Relaxed structures from a DFT study of these cases:
- a single Ru adatom on bare TiC(100)
- a 2-atom Ru cluster on bare TiC(100)
- a 3-atom Ru cluster on bare TiC(100)
- a 4-atom Ru cluster on bare TiC(100)
- a 5-atom Ru cluster on bare TiC(100)
- a 6-atom Ru cluster on bare TiC(100)

They can include metastable forms and reference structures, such as a clean host or a free molecule. Learned potentials proposed many of the starting structures, and made any amorphous part.

A slab (C52RuTi52, net moment 1.8 μB), relaxed in r2SCAN+rVV10 with the first 52 atoms held:
105
Lattice="11.0156 0 0 0 11.0156 0 0 0 25" pbc="T T F"
C 0 0 2
Ti 2.118 0.424 2
C 4.237 0.847 2
Ti 6.355 1.271 2
C 8.474 1.695 2
Ti 10.592 2.118 2
C 1.695 2.542 2
Ti 3.813 2.966 2
C 5.932 3.389 2
Ti 8.05 3.813 2
C 10.168 4.237 2
Ti 1.271 4.66 2
C 3.389 5.084 2
Ti 5.508 5.508 2
C 7.626 5.932 2
Ti 9.745 6.355 2
C 0.847 6.779 2
Ti 2.966 7.202 2
C 5.084 7.626 2
Ti 7.202 8.05 2
C 9.321 8.474 2
Ti 0.424 8.897 2
C 2.542 9.321 2
Ti 4.66 9.745 2
C 6.779 10.168 2
Ti 8.897 10.592 2
Ti 0 0 4.16
C 2.118 0.424 4.16
Ti 4.237 0.847 4.16
C 6.355 1.271 4.16
Ti 8.474 1.695 4.16
C 10.592 2.118 4.16
Ti 1.695 2.542 4.16
C 3.813 2.966 4.16
Ti 5.932 3.389 4.16
C 8.05 3.813 4.16
Ti 10.168 4.237 4.16
C 1.271 4.66 4.16
Ti 3.389 5.084 4.16
C 5.508 5.508 4.16
Ti 7.626 5.932 4.16
C 9.745 6.355 4.16
Ti 0.847 6.779 4.16
C 2.966 7.202 4.16
Ti 5.084 7.626 4.16
C 7.202 8.05 4.16
Ti 9.321 8.474 4.16
C 0.424 8.897 4.16
Ti 2.542 9.321 4.16
C 4.66 9.745 4.16
Ti 6.779 10.168 4.16
C 8.897 10.592 4.16
C 0.001 0.001 6.311
Ti 2.11 0.414 6.295
C 4.225 0.84 6.343
Ti 6.35 1.276 6.289
C 8.459 1.703 6.312
Ti 10.584 2.14 6.285
C 1.691 2.535 6.345
Ti 3.804 2.954 6.308
C 5.928 3.388 6.317
Ti 8.044 3.82 6.289
C 10.168 4.243 6.319
Ti 1.271 4.66 6.294
C 3.39 5.078 6.319
Ti 5.513 5.501 6.289
C 7.63 5.933 6.317
Ti 9.753 6.367 6.308
C 0.851 6.786 6.345
Ti 2.974 7.181 6.285
C 5.099 7.618 6.312
Ti 7.208 8.045 6.289
C 9.333 8.481 6.343
Ti 0.432 8.907 6.295
C 2.542 9.32 6.311
Ti 4.678 9.743 6.284
C 6.779 10.168 6.314
Ti 8.88 10.593 6.284
Ti 10.866 0.104 8.367
Ti 4.271 0.845 8.425
Ti 8.431 1.724 8.386
Ti 1.678 2.579 8.43
Ti 5.927 3.396 8.394
Ti 10.151 4.246 8.394
Ti 3.406 5.075 8.394
Ti 7.63 5.925 8.394
Ti 0.864 6.742 8.43
Ti 5.127 7.597 8.386
Ti 9.287 8.476 8.425
Ti 2.691 9.217 8.367
Ti 6.779 10.168 8.393
C 6.33 1.27 8.505
C 10.547 2.153 8.49
C 3.804 2.953 8.507
C 8.04 3.827 8.5
C 1.271 4.66 8.521
C 5.517 5.494 8.5
C 9.754 6.368 8.507
C 3.011 7.168 8.49
C 7.228 8.051 8.505
C 4.701 9.714 8.492
C 8.856 10.623 8.492
C 2.088 0.385 8.74
C 0.454 8.936 8.74
Ru 1.271 10.168 10.084

A slab (C52RuTi52, net moment 1.5 μB), relaxed in RPBE with the first 52 atoms held:
105
Lattice="11.0156 0 0 0 11.0156 0 0 0 25" pbc="T T F"
C 0 0 2
Ti 2.118 0.424 2
C 4.237 0.847 2
Ti 6.355 1.271 2
C 8.474 1.695 2
Ti 10.592 2.118 2
C 1.695 2.542 2
Ti 3.813 2.966 2
C 5.932 3.389 2
Ti 8.05 3.813 2
C 10.168 4.237 2
Ti 1.271 4.66 2
C 3.389 5.084 2
Ti 5.508 5.508 2
C 7.626 5.932 2
Ti 9.745 6.355 2
C 0.847 6.779 2
Ti 2.966 7.202 2
C 5.084 7.626 2
Ti 7.202 8.05 2
C 9.321 8.474 2
Ti 0.424 8.897 2
C 2.542 9.321 2
Ti 4.66 9.745 2
C 6.779 10.168 2
Ti 8.897 10.592 2
Ti 0 0 4.16
C 2.118 0.424 4.16
Ti 4.237 0.847 4.16
C 6.355 1.271 4.16
Ti 8.474 1.695 4.16
C 10.592 2.118 4.16
Ti 1.695 2.542 4.16
C 3.813 2.966 4.16
Ti 5.932 3.389 4.16
C 8.05 3.813 4.16
Ti 10.168 4.237 4.16
C 1.271 4.66 4.16
Ti 3.389 5.084 4.16
C 5.508 5.508 4.16
Ti 7.626 5.932 4.16
C 9.745 6.355 4.16
Ti 0.847 6.779 4.16
C 2.966 7.202 4.16
Ti 5.084 7.626 4.16
C 7.202 8.05 4.16
Ti 9.321 8.474 4.16
C 0.424 8.897 4.16
Ti 2.542 9.321 4.16
C 4.66 9.745 4.16
Ti 6.779 10.168 4.16
C 8.897 10.592 4.16
C 0 0.001 6.34
Ti 2.11 0.414 6.324
Ti 6.35 1.275 6.315
C 8.459 1.703 6.338
Ti 10.585 2.136 6.313
Ti 3.805 2.954 6.334
C 5.928 3.388 6.344
Ti 8.045 3.821 6.315
C 10.167 4.243 6.346
Ti 1.271 4.66 6.321
C 3.39 5.078 6.346
Ti 5.513 5.5 6.315
C 7.63 5.933 6.344
Ti 9.753 6.367 6.334
Ti 2.973 7.184 6.313
C 5.098 7.618 6.338
Ti 7.208 8.046 6.316
Ti 0.432 8.907 6.324
C 2.542 9.32 6.34
Ti 4.674 9.743 6.31
C 6.779 10.168 6.341
Ti 8.883 10.594 6.31
C 4.226 0.84 6.371
C 1.691 2.535 6.373
C 0.851 6.786 6.372
C 9.332 8.481 6.371
Ti 10.875 0.098 8.43
Ti 8.433 1.723 8.436
Ti 5.928 3.395 8.447
Ti 10.152 4.247 8.447
Ti 3.406 5.074 8.447
Ti 7.63 5.926 8.447
Ti 5.125 7.598 8.436
Ti 2.683 9.223 8.43
Ti 6.779 10.168 8.446
Ti 4.27 0.844 8.479
Ti 1.679 2.578 8.484
Ti 0.863 6.743 8.484
Ti 9.287 8.477 8.479
C 6.33 1.271 8.579
C 10.546 2.153 8.56
C 3.805 2.955 8.577
C 8.04 3.827 8.573
C 1.271 4.66 8.596
C 5.517 5.494 8.573
C 9.753 6.366 8.577
C 3.011 7.168 8.56
C 7.228 8.05 8.579
C 4.702 9.714 8.561
C 8.856 10.622 8.561
C 2.09 0.39 8.831
C 0.452 8.931 8.832
Ru 1.271 10.168 10.187

A slab (C52RuTi52, net moment 0.9 μB), relaxed in PBEsol with the first 52 atoms held:
105
Lattice="11.0156 0 0 0 11.0156 0 0 0 25" pbc="T T F"
C 0 0 2
Ti 2.118 0.424 2
C 4.237 0.847 2
Ti 6.355 1.271 2
C 8.474 1.695 2
Ti 10.592 2.118 2
C 1.695 2.542 2
Ti 3.813 2.966 2
C 5.932 3.389 2
Ti 8.05 3.813 2
C 10.168 4.237 2
Ti 1.271 4.66 2
C 3.389 5.084 2
Ti 5.508 5.508 2
C 7.626 5.932 2
Ti 9.745 6.355 2
C 0.847 6.779 2
Ti 2.966 7.202 2
C 5.084 7.626 2
Ti 7.202 8.05 2
C 9.321 8.474 2
Ti 0.424 8.897 2
C 2.542 9.321 2
Ti 4.66 9.745 2
C 6.779 10.168 2
Ti 8.897 10.592 2
Ti 0 0 4.16
C 2.118 0.424 4.16
Ti 4.237 0.847 4.16
C 6.355 1.271 4.16
Ti 8.474 1.695 4.16
C 10.592 2.118 4.16
Ti 1.695 2.542 4.16
C 3.813 2.966 4.16
Ti 5.932 3.389 4.16
C 8.05 3.813 4.16
Ti 10.168 4.237 4.16
C 1.271 4.66 4.16
Ti 3.389 5.084 4.16
C 5.508 5.508 4.16
Ti 7.626 5.932 4.16
C 9.745 6.355 4.16
Ti 0.847 6.779 4.16
C 2.966 7.202 4.16
Ti 5.084 7.626 4.16
C 7.202 8.05 4.16
Ti 9.321 8.474 4.16
C 0.424 8.897 4.16
Ti 2.542 9.321 4.16
C 4.66 9.745 4.16
Ti 6.779 10.168 4.16
C 8.897 10.592 4.16
C 11.011 0.005 6.28
Ti 2.11 0.412 6.295
C 4.228 0.839 6.315
Ti 6.35 1.275 6.268
C 8.459 1.703 6.286
Ti 10.583 2.139 6.264
C 1.689 2.537 6.317
Ti 3.806 2.955 6.285
C 5.928 3.388 6.29
Ti 8.045 3.821 6.267
C 10.166 4.245 6.293
Ti 1.271 4.66 6.272
C 3.391 5.076 6.293
Ti 5.513 5.499 6.267
C 7.63 5.933 6.29
Ti 9.752 6.366 6.285
C 0.853 6.784 6.317
Ti 2.975 7.182 6.264
C 5.098 7.617 6.286
Ti 7.208 8.046 6.268
C 9.33 8.482 6.315
Ti 0.432 8.909 6.295
C 2.546 9.316 6.28
Ti 4.677 9.741 6.262
C 6.779 10.168 6.288
Ti 8.881 10.596 6.262
Ti 10.865 0.105 8.331
Ti 8.432 1.725 8.342
Ti 5.126 7.596 8.342
Ti 2.693 9.215 8.331
Ti 4.273 0.841 8.377
Ti 1.676 2.579 8.381
Ti 5.927 3.394 8.351
Ti 10.151 4.249 8.352
Ti 3.407 5.071 8.352
Ti 7.63 5.927 8.351
Ti 0.866 6.742 8.381
Ti 9.285 8.48 8.377
Ti 6.779 10.168 8.35
C 6.329 1.273 8.463
C 10.541 2.161 8.453
C 3.804 2.953 8.471
C 8.039 3.828 8.461
C 1.271 4.66 8.475
C 5.519 5.492 8.461
C 9.754 6.368 8.471
C 3.016 7.16 8.453
C 7.229 8.048 8.463
C 4.71 9.714 8.455
C 8.848 10.623 8.455
C 2.084 0.382 8.655
C 0.458 8.939 8.655
Ru 1.271 10.168 9.988

A slab (C52Ru2Ti52, net moment 0.1 μB), relaxed in r2SCAN+rVV10 with the first 52 atoms held:
106
Lattice="11.0156 0 0 0 11.0156 0 0 0 25" pbc="T T F"
C 0 0 2
Ti 2.118 0.424 2
C 4.237 0.847 2
Ti 6.355 1.271 2
C 8.474 1.695 2
Ti 10.592 2.118 2
C 1.695 2.542 2
Ti 3.813 2.966 2
C 5.932 3.389 2
Ti 8.05 3.813 2
C 10.168 4.237 2
Ti 1.271 4.66 2
C 3.389 5.084 2
Ti 5.508 5.508 2
C 7.626 5.932 2
Ti 9.745 6.355 2
C 0.847 6.779 2
Ti 2.966 7.202 2
C 5.084 7.626 2
Ti 7.202 8.05 2
C 9.321 8.474 2
Ti 0.424 8.897 2
C 2.542 9.321 2
Ti 4.66 9.745 2
C 6.779 10.168 2
Ti 8.897 10.592 2
Ti 0 0 4.16
C 2.118 0.424 4.16
Ti 4.237 0.847 4.16
C 6.355 1.271 4.16
Ti 8.474 1.695 4.16
C 10.592 2.118 4.16
Ti 1.695 2.542 4.16
C 3.813 2.966 4.16
Ti 5.932 3.389 4.16
C 8.05 3.813 4.16
Ti 10.168 4.237 4.16
C 1.271 4.66 4.16
Ti 3.389 5.084 4.16
C 5.508 5.508 4.16
Ti 7.626 5.932 4.16
C 9.745 6.355 4.16
Ti 0.847 6.779 4.16
C 2.966 7.202 4.16
Ti 5.084 7.626 4.16
C 7.202 8.05 4.16
Ti 9.321 8.474 4.16
C 0.424 8.897 4.16
Ti 2.542 9.321 4.16
C 4.66 9.745 4.16
Ti 6.779 10.168 4.16
C 8.897 10.592 4.16
Ti 0.429 8.896 6.22
Ti 2.112 0.419 6.305
C 4.237 0.855 6.332
Ti 6.359 1.28 6.282
C 8.467 1.697 6.313
Ti 10.583 2.127 6.284
C 1.691 2.536 6.343
Ti 3.811 2.962 6.299
C 5.928 3.393 6.315
Ti 8.042 3.815 6.282
C 10.164 4.23 6.317
Ti 1.269 4.65 6.288
C 3.383 5.09 6.343
Ti 5.504 5.51 6.296
C 7.624 5.93 6.315
Ti 9.741 6.361 6.3
C 0.844 6.793 6.338
Ti 2.958 7.202 6.305
C 5.093 7.624 6.332
Ti 7.207 8.045 6.284
C 2.538 9.319 6.316
Ti 4.694 9.752 6.273
C 6.786 10.171 6.312
Ti 8.9 10.584 6.299
C 0.007 10.998 6.334
C 9.339 8.475 6.355
Ti 10.89 0.091 8.422
Ti 4.3 0.886 8.408
Ti 8.437 1.713 8.385
Ti 1.679 2.572 8.421
Ti 5.934 3.402 8.39
Ti 10.128 4.207 8.387
Ti 3.4 5.052 8.419
Ti 7.622 5.908 8.388
Ti 0.757 6.639 8.429
Ti 5.159 7.618 8.408
Ti 9.236 8.455 8.448
Ti 2.766 9.362 8.37
Ti 6.792 10.187 8.385
C 6.357 1.281 8.502
C 10.561 2.114 8.504
C 3.809 2.979 8.511
C 8.035 3.816 8.498
C 1.243 4.637 8.515
C 5.51 5.507 8.507
C 9.721 6.338 8.503
C 7.234 8.052 8.513
C 4.734 9.76 8.476
C 8.883 10.596 8.5
C 2.154 0.42 8.651
C 3.004 7.217 8.652
C 0.546 8.916 9.294
Ru 1.936 7.868 10.187
Ru 1.428 10.418 10.187

A slab (C52Ru2Ti52, net moment 2.2 μB), relaxed in r2SCAN+rVV10 with the first 52 atoms held:
106
Lattice="11.0156 0 0 0 11.0156 0 0 0 25" pbc="T T F"
C 0 0 2
Ti 2.118 0.424 2
C 4.237 0.847 2
Ti 6.355 1.271 2
C 8.474 1.695 2
Ti 10.592 2.118 2
C 1.695 2.542 2
Ti 3.813 2.966 2
C 5.932 3.389 2
Ti 8.05 3.813 2
C 10.168 4.237 2
Ti 1.271 4.66 2
C 3.389 5.084 2
Ti 5.508 5.508 2
C 7.626 5.932 2
Ti 9.745 6.355 2
C 0.847 6.779 2
Ti 2.966 7.202 2
C 5.084 7.626 2
Ti 7.202 8.05 2
C 9.321 8.474 2
Ti 0.424 8.897 2
C 2.542 9.321 2
Ti 4.66 9.745 2
C 6.779 10.168 2
Ti 8.897 10.592 2
Ti 0 0 4.16
C 2.118 0.424 4.16
Ti 4.237 0.847 4.16
C 6.355 1.271 4.16
Ti 8.474 1.695 4.16
C 10.592 2.118 4.16
Ti 1.695 2.542 4.16
C 3.813 2.966 4.16
Ti 5.932 3.389 4.16
C 8.05 3.813 4.16
Ti 10.168 4.237 4.16
C 1.271 4.66 4.16
Ti 3.389 5.084 4.16
C 5.508 5.508 4.16
Ti 7.626 5.932 4.16
C 9.745 6.355 4.16
Ti 0.847 6.779 4.16
C 2.966 7.202 4.16
Ti 5.084 7.626 4.16
C 7.202 8.05 4.16
Ti 9.321 8.474 4.16
C 0.424 8.897 4.16
Ti 2.542 9.321 4.16
C 4.66 9.745 4.16
Ti 6.779 10.168 4.16
C 8.897 10.592 4.16
C 0 0.002 6.313
Ti 2.11 0.432 6.301
C 4.23 0.852 6.345
Ti 6.355 1.271 6.296
C 8.48 1.69 6.345
Ti 10.601 2.11 6.302
C 1.695 2.54 6.313
Ti 3.836 2.975 6.285
C 5.938 3.39 6.318
Ti 8.061 3.805 6.309
C 10.175 4.225 6.343
Ti 1.273 4.68 6.283
C 3.399 5.1 6.309
Ti 5.516 5.514 6.289
C 7.628 5.927 6.316
Ti 9.739 6.349 6.289
C 0.847 6.779 6.312
Ti 2.971 7.209 6.289
C 5.082 7.631 6.316
Ti 7.194 8.044 6.289
C 9.311 8.457 6.309
Ti 0.422 8.878 6.283
C 2.535 9.333 6.343
Ti 4.649 9.753 6.309
C 6.772 10.168 6.318
Ti 8.874 10.583 6.285
Ti 4.268 0.868 8.431
Ti 8.443 1.675 8.431
Ti 1.808 2.706 8.366
Ti 5.946 3.405 8.396
Ti 10.175 4.266 8.426
Ti 3.423 5.131 8.383
Ti 7.621 5.924 8.395
Ti 0.847 6.779 8.393
Ti 5.089 7.634 8.395
Ti 9.287 8.427 8.383
Ti 2.535 9.291 8.426
Ti 6.765 10.153 8.396
Ti 10.901 10.852 8.366
C 6.355 1.271 8.517
C 3.853 3.013 8.486
C 8.059 3.807 8.507
C 1.301 4.707 8.486
C 5.521 5.518 8.497
C 9.744 6.331 8.503
C 2.966 7.227 8.503
C 7.189 8.04 8.497
C 0.393 8.851 8.485
C 4.651 9.751 8.508
C 8.858 10.545 8.486
C 2.083 0.452 8.72
C 10.627 2.09 8.719
Ru 0.85 1.271 10.095
Ru 0.861 1.279 12.332

A slab (C52Ru2Ti52), relaxed in RPBE with the first 52 atoms held:
106
Lattice="11.0156 0 0 0 11.0156 0 0 0 25" pbc="T T F"
C 0 0 2
Ti 2.118 0.424 2
C 4.237 0.847 2
Ti 6.355 1.271 2
C 8.474 1.695 2
Ti 10.592 2.118 2
C 1.695 2.542 2
Ti 3.813 2.966 2
C 5.932 3.389 2
Ti 8.05 3.813 2
C 10.168 4.237 2
Ti 1.271 4.66 2
C 3.389 5.084 2
Ti 5.508 5.508 2
C 7.626 5.932 2
Ti 9.745 6.355 2
C 0.847 6.779 2
Ti 2.966 7.202 2
C 5.084 7.626 2
Ti 7.202 8.05 2
C 9.321 8.474 2
Ti 0.424 8.897 2
C 2.542 9.321 2
Ti 4.66 9.745 2
C 6.779 10.168 2
Ti 8.897 10.592 2
Ti 0 0 4.16
C 2.118 0.424 4.16
Ti 4.237 0.847 4.16
C 6.355 1.271 4.16
Ti 8.474 1.695 4.16
C 10.592 2.118 4.16
Ti 1.695 2.542 4.16
C 3.813 2.966 4.16
Ti 5.932 3.389 4.16
C 8.05 3.813 4.16
Ti 10.168 4.237 4.16
C 1.271 4.66 4.16
Ti 3.389 5.084 4.16
C 5.508 5.508 4.16
Ti 7.626 5.932 4.16
C 9.745 6.355 4.16
Ti 0.847 6.779 4.16
C 2.966 7.202 4.16
Ti 5.084 7.626 4.16
C 7.202 8.05 4.16
Ti 9.321 8.474 4.16
C 0.424 8.897 4.16
Ti 2.542 9.321 4.16
C 4.66 9.745 4.16
Ti 6.779 10.168 4.16
C 8.897 10.592 4.16
Ti 0.429 8.896 6.237
Ti 2.111 0.417 6.335
Ti 6.359 1.278 6.31
C 8.469 1.696 6.341
Ti 10.586 2.125 6.314
Ti 3.81 2.963 6.327
C 5.929 3.393 6.343
Ti 8.043 3.815 6.31
C 10.165 4.231 6.346
Ti 1.269 4.653 6.318
Ti 5.504 5.51 6.324
C 7.625 5.93 6.343
Ti 9.744 6.361 6.33
Ti 2.956 7.204 6.335
Ti 7.207 8.046 6.312
C 2.538 9.319 6.346
Ti 4.687 9.75 6.304
C 6.786 10.171 6.339
Ti 8.903 10.585 6.329
C 4.236 0.855 6.36
C 1.692 2.536 6.372
C 3.383 5.09 6.372
C 0.845 6.792 6.367
C 5.091 7.624 6.36
C 9.338 8.475 6.381
C 0.007 10.999 6.365
Ti 8.442 1.711 8.438
Ti 5.935 3.4 8.443
Ti 10.132 4.21 8.44
Ti 7.623 5.91 8.44
Ti 2.748 9.357 8.437
Ti 6.792 10.186 8.437
Ti 10.907 0.082 8.488
Ti 4.297 0.883 8.461
Ti 1.68 2.571 8.476
Ti 3.399 5.054 8.474
Ti 0.768 6.655 8.496
Ti 5.156 7.618 8.459
Ti 9.24 8.456 8.499
C 4.729 9.758 8.54
C 6.359 1.281 8.573
C 10.564 2.112 8.574
C 3.811 2.979 8.582
C 8.037 3.816 8.57
C 1.245 4.642 8.586
C 5.512 5.506 8.577
C 9.724 6.342 8.574
C 7.235 8.053 8.583
C 8.886 10.595 8.569
C 2.151 0.422 8.734
C 3.004 7.215 8.735
C 0.561 8.918 9.477
Ru 1.965 7.855 10.32
Ru 1.451 10.441 10.319

A slab (C52Ru2Ti52), relaxed in PBEsol with the first 52 atoms held:
106
Lattice="11.0156 0 0 0 11.0156 0 0 0 25" pbc="T T F"
C 0 0 2
Ti 2.118 0.424 2
C 4.237 0.847 2
Ti 6.355 1.271 2
C 8.474 1.695 2
Ti 10.592 2.118 2
C 1.695 2.542 2
Ti 3.813 2.966 2
C 5.932 3.389 2
Ti 8.05 3.813 2
C 10.168 4.237 2
Ti 1.271 4.66 2
C 3.389 5.084 2
Ti 5.508 5.508 2
C 7.626 5.932 2
Ti 9.745 6.355 2
C 0.847 6.779 2
Ti 2.966 7.202 2
C 5.084 7.626 2
Ti 7.202 8.05 2
C 9.321 8.474 2
Ti 0.424 8.897 2
C 2.542 9.321 2
Ti 4.66 9.745 2
C 6.779 10.168 2
Ti 8.897 10.592 2
Ti 0 0 4.16
C 2.118 0.424 4.16
Ti 4.237 0.847 4.16
C 6.355 1.271 4.16
Ti 8.474 1.695 4.16
C 10.592 2.118 4.16
Ti 1.695 2.542 4.16
C 3.813 2.966 4.16
Ti 5.932 3.389 4.16
C 8.05 3.813 4.16
Ti 10.168 4.237 4.16
C 1.271 4.66 4.16
Ti 3.389 5.084 4.16
C 5.508 5.508 4.16
Ti 7.626 5.932 4.16
C 9.745 6.355 4.16
Ti 0.847 6.779 4.16
C 2.966 7.202 4.16
Ti 5.084 7.626 4.16
C 7.202 8.05 4.16
Ti 9.321 8.474 4.16
C 0.424 8.897 4.16
Ti 2.542 9.321 4.16
C 4.66 9.745 4.16
Ti 6.779 10.168 4.16
C 8.897 10.592 4.16
Ti 0.43 8.896 6.211
Ti 2.113 0.421 6.288
C 4.239 0.855 6.304
Ti 6.36 1.28 6.263
C 8.468 1.697 6.287
Ti 10.583 2.128 6.265
C 1.691 2.536 6.316
Ti 3.81 2.962 6.279
C 5.928 3.394 6.289
Ti 8.041 3.815 6.263
C 10.163 4.231 6.291
Ti 1.268 4.649 6.268
C 3.382 5.089 6.317
Ti 5.503 5.509 6.276
C 7.623 5.929 6.288
Ti 9.741 6.36 6.279
C 0.843 6.79 6.308
Ti 2.958 7.201 6.289
C 5.093 7.624 6.304
Ti 7.206 8.046 6.264
C 9.337 8.475 6.326
C 2.541 9.319 6.284
Ti 4.695 9.752 6.252
C 6.787 10.171 6.285
Ti 8.9 10.586 6.277
C 0.005 10.999 6.305
Ti 8.44 1.713 8.343
Ti 5.933 3.401 8.348
Ti 10.128 4.209 8.345
Ti 7.62 5.91 8.345
Ti 2.768 9.361 8.325
Ti 6.795 10.186 8.343
Ti 10.894 0.089 8.379
Ti 4.3 0.883 8.364
Ti 1.678 2.567 8.379
Ti 3.396 5.053 8.378
Ti 0.757 6.642 8.386
Ti 5.158 7.619 8.363
Ti 9.239 8.456 8.397
C 4.741 9.761 8.436
C 6.358 1.282 8.461
C 10.558 2.116 8.464
C 3.809 2.979 8.473
C 8.033 3.816 8.459
C 1.242 4.634 8.475
C 5.51 5.506 8.469
C 9.716 6.336 8.466
C 7.233 8.052 8.47
C 8.879 10.597 8.462
C 2.153 0.417 8.602
C 3.003 7.219 8.604
C 0.564 8.919 9.235
Ru 1.933 7.868 10.129
Ru 1.429 10.415 10.129

A slab (C52Ru2Ti52, net moment 3.3 μB), relaxed in RPBE with the first 52 atoms held:
106
Lattice="11.0156 0 0 0 11.0156 0 0 0 25" pbc="T T F"
C 0 0 2
Ti 2.118 0.424 2
C 4.237 0.847 2
Ti 6.355 1.271 2
C 8.474 1.695 2
Ti 10.592 2.118 2
C 1.695 2.542 2
Ti 3.813 2.966 2
C 5.932 3.389 2
Ti 8.05 3.813 2
C 10.168 4.237 2
Ti 1.271 4.66 2
C 3.389 5.084 2
Ti 5.508 5.508 2
C 7.626 5.932 2
Ti 9.745 6.355 2
C 0.847 6.779 2
Ti 2.966 7.202 2
C 5.084 7.626 2
Ti 7.202 8.05 2
C 9.321 8.474 2
Ti 0.424 8.897 2
C 2.542 9.321 2
Ti 4.66 9.745 2
C 6.779 10.168 2
Ti 8.897 10.592 2
Ti 0 0 4.16
C 2.118 0.424 4.16
Ti 4.237 0.847 4.16
C 6.355 1.271 4.16
Ti 8.474 1.695 4.16
C 10.592 2.118 4.16
Ti 1.695 2.542 4.16
C 3.813 2.966 4.16
Ti 5.932 3.389 4.16
C 8.05 3.813 4.16
Ti 10.168 4.237 4.16
C 1.271 4.66 4.16
Ti 3.389 5.084 4.16
C 5.508 5.508 4.16
Ti 7.626 5.932 4.16
C 9.745 6.355 4.16
Ti 0.847 6.779 4.16
C 2.966 7.202 4.16
Ti 5.084 7.626 4.16
C 7.202 8.05 4.16
Ti 9.321 8.474 4.16
C 0.424 8.897 4.16
Ti 2.542 9.321 4.16
C 4.66 9.745 4.16
Ti 6.779 10.168 4.16
C 8.897 10.592 4.16
C 0 0.003 6.344
Ti 2.11 0.431 6.324
Ti 6.355 1.271 6.323
Ti 10.601 2.111 6.324
C 1.695 2.539 6.344
Ti 3.833 2.974 6.312
C 5.938 3.389 6.347
Ti 8.062 3.805 6.336
Ti 1.273 4.676 6.31
C 3.398 5.098 6.337
Ti 5.516 5.513 6.315
C 7.628 5.927 6.344
Ti 9.741 6.349 6.315
C 0.847 6.779 6.341
Ti 2.97 7.208 6.315
C 5.082 7.631 6.345
Ti 7.195 8.045 6.315
C 9.312 8.459 6.337
Ti 0.421 8.882 6.31
Ti 4.648 9.753 6.336
C 6.772 10.168 6.347
Ti 8.877 10.584 6.312
C 4.229 0.851 6.375
C 8.481 1.691 6.375
C 10.175 4.225 6.372
C 2.535 9.333 6.372
Ti 1.8 2.692 8.429
Ti 5.946 3.404 8.449
Ti 3.421 5.128 8.434
Ti 7.622 5.924 8.448
Ti 0.847 6.779 8.446
Ti 5.088 7.633 8.448
Ti 9.289 8.429 8.434
Ti 6.764 10.153 8.449
Ti 10.91 10.866 8.429
Ti 4.267 0.867 8.488
Ti 8.443 1.675 8.488
Ti 10.176 4.265 8.482
Ti 2.534 9.293 8.482
C 6.355 1.271 8.591
C 3.85 3.009 8.554
C 8.059 3.807 8.579
C 1.299 4.703 8.554
C 5.521 5.517 8.568
C 9.745 6.332 8.575
C 2.966 7.226 8.575
C 7.19 8.04 8.568
C 0.396 8.855 8.554
C 4.652 9.75 8.579
C 8.861 10.548 8.554
C 2.077 0.457 8.835
C 10.633 2.086 8.834
Ru 0.848 1.271 10.242
Ru 0.856 1.275 12.502

A slab (C52Ru2Ti52, net moment 3.1 μB), relaxed in PBEsol with the first 52 atoms held:
106
Lattice="11.0156 0 0 0 11.0156 0 0 0 25" pbc="T T F"
C 0 0 2
Ti 2.118 0.424 2
C 4.237 0.847 2
Ti 6.355 1.271 2
C 8.474 1.695 2
Ti 10.592 2.118 2
C 1.695 2.542 2
Ti 3.813 2.966 2
C 5.932 3.389 2
Ti 8.05 3.813 2
C 10.168 4.237 2
Ti 1.271 4.66 2
C 3.389 5.084 2
Ti 5.508 5.508 2
C 7.626 5.932 2
Ti 9.745 6.355 2
C 0.847 6.779 2
Ti 2.966 7.202 2
C 5.084 7.626 2
Ti 7.202 8.05 2
C 9.321 8.474 2
Ti 0.424 8.897 2
C 2.542 9.321 2
Ti 4.66 9.745 2
C 6.779 10.168 2
Ti 8.897 10.592 2
Ti 0 0 4.16
C 2.118 0.424 4.16
Ti 4.237 0.847 4.16
C 6.355 1.271 4.16
Ti 8.474 1.695 4.16
C 10.592 2.118 4.16
Ti 1.695 2.542 4.16
C 3.813 2.966 4.16
Ti 5.932 3.389 4.16
C 8.05 3.813 4.16
Ti 10.168 4.237 4.16
C 1.271 4.66 4.16
Ti 3.389 5.084 4.16
C 5.508 5.508 4.16
Ti 7.626 5.932 4.16
C 9.745 6.355 4.16
Ti 0.847 6.779 4.16
C 2.966 7.202 4.16
Ti 5.084 7.626 4.16
C 7.202 8.05 4.16
Ti 9.321 8.474 4.16
C 0.424 8.897 4.16
Ti 2.542 9.321 4.16
C 4.66 9.745 4.16
Ti 6.779 10.168 4.16
C 8.897 10.592 4.16
C 11.014 0 6.285
Ti 2.108 0.432 6.288
C 4.231 0.852 6.317
Ti 6.355 1.271 6.274
C 8.48 1.69 6.317
Ti 10.602 2.11 6.288
C 1.697 2.542 6.285
Ti 3.837 2.976 6.263
C 5.94 3.39 6.293
Ti 8.062 3.805 6.285
C 10.176 4.226 6.314
Ti 1.274 4.68 6.261
C 3.4 5.1 6.283
Ti 5.517 5.514 6.268
C 7.628 5.927 6.291
Ti 9.74 6.349 6.268
C 0.847 6.779 6.287
Ti 2.97 7.208 6.268
C 5.082 7.631 6.291
Ti 7.194 8.044 6.268
C 9.311 8.457 6.283
Ti 0.42 8.878 6.261
C 2.534 9.332 6.314
Ti 4.648 9.753 6.285
C 6.771 10.167 6.293
Ti 8.873 10.582 6.263
Ti 1.811 2.708 8.327
Ti 3.424 5.13 8.338
Ti 9.286 8.427 8.338
Ti 10.899 10.85 8.327
Ti 4.267 0.869 8.384
Ti 8.443 1.673 8.384
C 3.857 3.014 8.449
Ti 5.949 3.405 8.352
Ti 10.178 4.266 8.379
C 1.301 4.71 8.448
Ti 7.623 5.924 8.351
Ti 0.847 6.779 8.35
Ti 5.087 7.634 8.351
C 0.394 8.847 8.448
Ti 2.532 9.291 8.379
Ti 6.761 10.153 8.352
C 8.853 10.543 8.449
C 6.355 1.271 8.476
C 8.061 3.806 8.47
C 5.522 5.519 8.46
C 9.743 6.331 8.464
C 2.967 7.227 8.464
C 7.188 8.039 8.46
C 4.649 9.751 8.471
C 2.072 0.46 8.673
C 10.638 2.082 8.672
Ru 0.849 1.271 10.047
Ru 0.857 1.276 12.257
